Relaxed structures: Pnma Sb2S3(100) on Fm-3m Mg2Si(111)

2 cells of Sb2S3(100) on 5 of Mg2Si(111), with [010] along [1-21]; the film is strained by +0.8% and −0.4% in the plane and −0.1% along its normal. The learned potential PET-MAD placed the film on the substrate, for up to three pairs of terminations. DFT then relaxed up to 6 Å on each side of the interface, with the rest of the substrate held and the rest of the film rigid, and the same atoms of each slab alone.

The interface (70 Mg, 48 S, 32 Sb and 35 Si atoms), relaxed in r2SCAN+rVV10:
185
Lattice="0 7.7426 0 -11.1754 -3.8713 0 0 0 60.48" pbc="T T F"
Mg -6.705 -1.288 6.607
Mg -8.94 2.584 6.607
Mg -4.47 2.584 6.607
Mg 0 2.583 6.607
Mg -2.235 6.455 6.607
Si -8.94 0.001 7.286
Si -4.47 0.001 7.286
Si 0 0.001 7.286
Si -6.705 3.872 7.286
Si -2.235 3.872 7.286
Mg -8.939 -2.58 8.277
Mg -11.174 1.291 8.277
Mg -6.704 1.291 8.277
Mg -2.234 1.291 8.277
Mg -4.469 5.163 8.277
Mg -8.939 0 10.056
Mg -4.469 0 10.056
Mg 0.001 0 10.056
Mg -6.704 3.872 10.056
Mg -2.234 3.872 10.056
Si -8.94 -2.58 10.989
Si -6.705 1.291 10.989
Si -2.235 1.291 10.989
Si -4.47 5.162 10.989
Si 0.001 5.162 10.989
Mg -6.705 -1.29 11.885
Mg -8.94 2.581 11.885
Mg -4.47 2.581 11.885
Mg 0 2.581 11.885
Mg -2.235 6.452 11.885
Mg -8.94 -2.581 13.71
Mg -6.705 1.29 13.71
Mg -2.235 1.29 13.71
Mg -4.47 5.162 13.71
Mg 0 5.162 13.71
Si -6.705 -1.29 14.622
Si -8.94 2.581 14.622
Si -4.47 2.581 14.622
Si 0 2.581 14.622
Si -2.235 6.452 14.622
Mg -8.94 0 15.535
Mg -4.47 0 15.535
Mg 0 0 15.535
Mg -6.705 3.871 15.535
Mg -2.235 3.871 15.535
Mg -6.705 -1.29 17.36
Mg -8.94 2.581 17.36
Mg -4.47 2.581 17.36
Mg 0 2.581 17.36
Mg -2.235 6.452 17.36
Si -8.94 0 18.272
Si -4.47 0 18.272
Si 0 0 18.272
Si -6.705 3.871 18.272
Si -2.235 3.871 18.272
Mg -8.94 -2.581 19.184
Mg -6.705 1.29 19.184
Mg -2.235 1.29 19.184
Mg -4.47 5.162 19.184
Mg 0 5.162 19.184
Mg -8.94 0 21.009
Mg -4.47 0 21.009
Mg 0 0 21.009
Mg -6.705 3.871 21.009
Mg -2.235 3.871 21.009
Si -8.94 -2.581 21.922
Si -6.705 1.29 21.922
Si -2.235 1.29 21.922
Si -4.47 5.162 21.922
Si 0 5.162 21.922
Mg -6.705 -1.29 22.834
Mg -8.94 2.581 22.834
Mg -4.47 2.581 22.834
Mg 0 2.581 22.834
Mg -2.235 6.452 22.834
Mg -8.94 -2.581 24.659
Mg -6.705 1.29 24.659
Mg -2.235 1.29 24.659
Mg -4.47 5.162 24.659
Mg 0 5.162 24.659
Si -2.223 6.455 25.538
Si -6.724 -1.292 25.565
Si -8.943 2.574 25.589
Si -4.488 2.612 25.578
Si -0.012 2.584 25.586
Mg -4.454 0.012 26.444
Mg -6.734 3.879 26.428
Mg -8.968 -0.019 26.524
Mg -0.011 0.005 26.515
Mg -2.244 3.911 26.51
Mg -6.648 -1.256 28.285
Mg -9.001 2.556 28.332
Mg -4.378 2.586 28.319
Mg -0.174 2.588 28.336
Mg -2.268 6.484 28.284
Si -4.435 0.012 29.085
Si -6.741 3.917 29.233
Si -8.962 0.042 29.328
Si -0.082 0.002 29.288
Si -2.267 3.894 29.319
Mg -9.103 -2.514 29.739
Mg -6.579 1.234 29.963
Mg -0.066 5.183 30.049
Mg -4.382 5.278 30.228
Mg -2.363 1.265 30.371
Sb -7.405 4.092 31.879
S -5.925 -1.633 32.067
S -6.09 2.049 32.25
S -2.857 0.544 32.755
Sb -8.171 0.258 32.997
S -3.361 4.182 33.119
S -9.62 2.184 33.927
S -9.622 -1.683 33.969
Sb -4.087 2.085 34.164
Sb -4.847 5.86 34.351
Sb -0.672 0.249 34.799
Sb -0.61 4.189 34.826
S -6.896 0.216 35.128
S -6.598 4.26 35.059
S -1.914 2.197 35.912
S -1.961 6.101 35.862
Sb -8.31 -1.784 36.088
Sb -8.793 2.123 36.304
S -10.338 4.092 36.846
S -10.379 0.272 36.899
S -4.738 -1.637 37.905
S -4.738 2.234 37.905
Sb -3.001 0.272 38.554
Sb -3.001 4.143 38.554
S -7.51 0.309 38.835
S -7.51 4.18 38.835
S -1.252 2.238 39.678
S -1.252 6.109 39.678
Sb -6.257 -1.629 39.928
Sb -6.257 2.242 39.928
Sb -10.142 0.285 40.568
Sb -10.142 4.156 40.568
S -3.987 0.295 40.816
S -3.987 4.167 40.816
S -8.901 -1.651 41.667
S -8.901 2.22 41.667
Sb -2.228 2.257 41.946
Sb -2.228 6.128 41.946
S -0.494 0.293 42.589
S -0.494 4.164 42.589
S -6.076 -1.644 43.622
S -6.076 2.228 43.622
Sb -7.812 0.318 44.275
Sb -7.812 4.189 44.275
S -3.308 0.28 44.551
S -3.308 4.152 44.551
S -9.577 -1.638 45.387
S -9.577 2.233 45.387
Sb -4.555 2.214 45.644
Sb -4.555 6.085 45.644
Sb -0.673 0.307 46.28
Sb -0.673 4.178 46.28
S -6.825 0.301 46.539
S -6.825 4.173 46.539
S -1.915 2.247 47.378
S -1.915 6.119 47.378
Sb -8.591 -1.659 47.648
Sb -8.591 2.213 47.648
S -10.324 -3.575 48.303
S -10.324 0.297 48.303
S -4.798 -1.626 49.304
S -4.798 2.245 49.304
Sb -3.031 0.307 49.97
Sb -3.031 4.178 49.97
S -7.558 0.311 50.331
S -7.558 4.182 50.331
S -1.314 2.248 51.06
S -1.314 6.119 51.06
Sb -6.218 -1.628 51.363
Sb -6.218 2.244 51.363
Sb -9.977 0.308 52.069
Sb -9.977 4.18 52.069
S -4.064 0.315 52.201
S -4.064 4.186 52.201
S -8.877 -1.625 53.254
S -8.877 2.246 53.254
Sb -2.189 2.245 53.334
Sb -2.189 6.116 53.334
S -0.552 0.315 54.009
S -0.552 4.186 54.009

The strained slab of Pnma Sb2S3(100) alone (48 S and 32 Sb atoms), relaxed in r2SCAN+rVV10:
80
Lattice="0 7.7426 0 -11.1754 -3.8713 0 0 0 35.84" pbc="T T F"
S -6.228 -1.597 7.003
S -6.229 2.275 7.004
Sb -7.88 0.339 7.689
Sb -7.882 4.212 7.688
S -3.385 0.338 7.783
S -3.385 4.21 7.785
S -9.732 -1.596 8.824
S -9.731 2.275 8.822
Sb -4.521 2.274 8.948
Sb -4.522 6.146 8.948
Sb -0.76 0.338 9.668
Sb -0.761 4.211 9.67
S -6.993 0.34 9.957
S -6.994 4.211 9.955
S -2.078 2.275 10.714
S -2.079 6.147 10.714
Sb -8.719 -1.592 11.063
Sb -8.719 2.278 11.062
S -10.492 -3.531 11.714
S -10.493 0.339 11.715
S -4.851 -1.605 12.717
S -4.851 2.266 12.717
Sb -3.113 0.304 13.365
Sb -3.113 4.175 13.365
S -7.623 0.341 13.647
S -7.623 4.212 13.647
S -1.364 2.27 14.489
S -1.364 6.141 14.489
Sb -6.37 -1.597 14.74
Sb -6.37 2.274 14.74
Sb -10.255 0.317 15.38
Sb -10.255 4.188 15.38
S -4.099 0.327 15.627
S -4.099 4.199 15.627
S -9.013 -1.619 16.479
S -9.013 2.252 16.479
Sb -2.34 2.289 16.757
Sb -2.34 6.16 16.757
S -0.606 0.325 17.401
S -0.606 4.196 17.401
S -6.188 -1.612 18.433
S -6.188 2.26 18.433
Sb -7.925 0.35 19.087
Sb -7.925 4.221 19.087
S -3.421 0.313 19.363
S -3.421 4.184 19.363
S -9.689 -1.606 20.199
S -9.689 2.265 20.199
Sb -4.668 2.246 20.455
Sb -4.668 6.117 20.455
Sb -0.786 0.339 21.092
Sb -0.786 4.21 21.092
S -6.937 0.333 21.35
S -6.937 4.205 21.35
S -2.028 2.279 22.19
S -2.028 6.151 22.19
Sb -8.703 -1.626 22.46
Sb -8.703 2.245 22.46
S -10.437 -3.542 23.114
S -10.437 0.329 23.114
S -4.911 -1.594 24.116
S -4.911 2.278 24.116
Sb -3.144 0.339 24.781
Sb -3.144 4.21 24.781
S -7.671 0.343 25.142
S -7.671 4.214 25.142
S -1.427 2.28 25.871
S -1.427 6.151 25.871
Sb -6.331 -1.596 26.175
Sb -6.331 2.276 26.175
Sb -10.089 0.341 26.881
Sb -10.089 4.212 26.881
S -4.177 0.347 27.013
S -4.177 4.218 27.013
S -8.989 -1.593 28.066
S -8.989 2.279 28.066
Sb -2.301 2.277 28.146
Sb -2.301 6.148 28.146
S -0.665 0.347 28.821
S -0.665 4.218 28.821
